Relaxed structures: I4/mmm In(101) on P4/mmm PdHg(110)

7 cells of In(101) on 4 of PdHg(110), with [1-5-1] along [1-10]; the film is strained by −0.5% and −2.1% in the plane and +2.3% along its normal. The learned potential PET-MAD placed the film on the substrate, for up to three pairs of terminations. DFT then relaxed up to 6 Å on each side of the interface, with the rest of the substrate held and the rest of the film rigid, and the same atoms of each slab alone.

The interface (Hg24In35Pd24), relaxed in r2SCAN+rVV10:
83
Lattice="0 8.5698 0 -7.5815 -4.2849 0 0 0 38.4" pbc="T T F"
Hg -5.692 -0.002 7.127
Hg -1.901 -0.002 7.127
Hg -5.692 4.283 7.127
Hg -1.901 4.283 7.127
Pd -3.798 -2.142 7.481
Pd -3.798 2.143 7.481
Pd -0.008 2.143 7.481
Pd -0.008 6.428 7.481
Hg -5.69 -2.143 9.475
Pd -3.795 0 9.457
Pd -0.004 0 9.457
Hg -5.69 2.142 9.475
Hg -1.9 2.142 9.475
Pd -3.795 4.285 9.457
Pd -0.004 4.285 9.457
Hg -1.9 6.427 9.475
Pd -3.794 -2.144 11.595
Hg -5.689 -0.001 11.59
Hg -1.898 -0.001 11.59
Pd -3.794 2.141 11.595
Pd -0.003 2.141 11.595
Hg -5.689 4.284 11.59
Hg -1.898 4.284 11.59
Pd -0.003 6.426 11.595
Hg -5.692 -2.144 13.709
Pd -3.791 -0.003 13.724
Hg -5.684 2.141 13.719
Hg -1.891 2.14 13.709
Pd -7.58 4.282 13.722
Pd -3.791 4.284 13.728
Pd -0.005 4.286 13.72
Hg -1.901 6.428 13.719
Pd -7.58 -2.144 15.817
Pd -3.809 -2.136 15.805
Pd -3.768 2.131 15.799
Pd -0.005 6.428 15.814
Hg -5.707 -0.006 15.869
Hg -1.874 0.003 15.878
Hg -5.693 4.293 15.875
Hg -1.887 4.278 15.876
Hg -5.651 2.114 17.903
Hg -1.948 6.454 17.929
Hg -5.71 -2.102 17.975
Pd -3.789 0.014 18.049
Hg -1.847 2.109 17.975
Pd -3.789 4.261 18.028
Pd -7.514 4.226 18.172
Pd -0.061 4.357 18.16
In -7.565 2.144 20.206
In -2.122 4.105 20.249
In -5.45 4.515 20.257
In -3.421 -1.503 20.402
In -4.151 1.581 20.361
In -6.552 -0.858 20.515
In -1.056 0.841 20.526
In -6.555 3.087 23.01
In -1.145 4.965 23.028
In -4.429 5.535 23.047
In -2.201 -0.581 23.128
In -5.386 0.098 23.139
In -3.248 2.539 23.118
In -0.017 1.908 23.184
In -4.978 -1.875 25.899
In -2.812 0.574 25.899
In -6.061 1.186 25.899
In -0.646 3.022 25.899
In -3.895 3.634 25.899
In -7.144 4.247 25.899
In -1.729 6.083 25.899
In -3.196 -1.276 28.605
In -6.445 -0.664 28.605
In -1.03 1.172 28.605
In -4.279 1.785 28.605
In -7.528 2.397 28.605
In -2.113 4.233 28.605
In -5.362 4.845 28.605
In -6.829 -2.505 31.351
In -1.413 -0.668 31.351
In -4.663 -0.056 31.351
In -2.497 2.392 31.351
In -5.746 3.004 31.351
In -0.33 4.841 31.351
In -3.58 5.453 31.351

The strained slab of I4/mmm In(101) alone (In35), relaxed in r2SCAN+rVV10:
35
Lattice="0 8.5698 0 -7.5815 -4.2849 0 0 0 24" pbc="T T F"
In -4.085 -1.451 6.648
In -7.334 -0.839 6.648
In -1.919 0.997 6.647
In -5.168 1.609 6.648
In -3.002 4.058 6.648
In -6.251 4.67 6.647
In -0.836 6.506 6.648
In -2.256 -0.74 9.329
In -5.505 -0.128 9.329
In -0.09 1.708 9.329
In -3.339 2.32 9.329
In -6.588 2.933 9.329
In -1.173 4.769 9.329
In -4.422 5.381 9.329
In -5.85 -1.937 11.979
In -0.435 -0.101 11.979
In -3.684 0.511 11.979
In -6.933 1.124 11.979
In -1.518 2.96 11.979
In -4.767 3.572 11.979
In -2.601 6.021 11.979
In -4.068 -1.339 14.685
In -7.317 -0.726 14.685
In -1.902 1.11 14.685
In -5.151 1.722 14.685
In -2.985 4.171 14.685
In -6.234 4.783 14.685
In -0.819 6.619 14.685
In -2.285 -0.731 17.431
In -5.535 -0.119 17.431
In -0.119 1.718 17.431
In -3.369 2.33 17.431
In -6.618 2.942 17.431
In -1.202 4.778 17.431
In -4.452 5.391 17.431
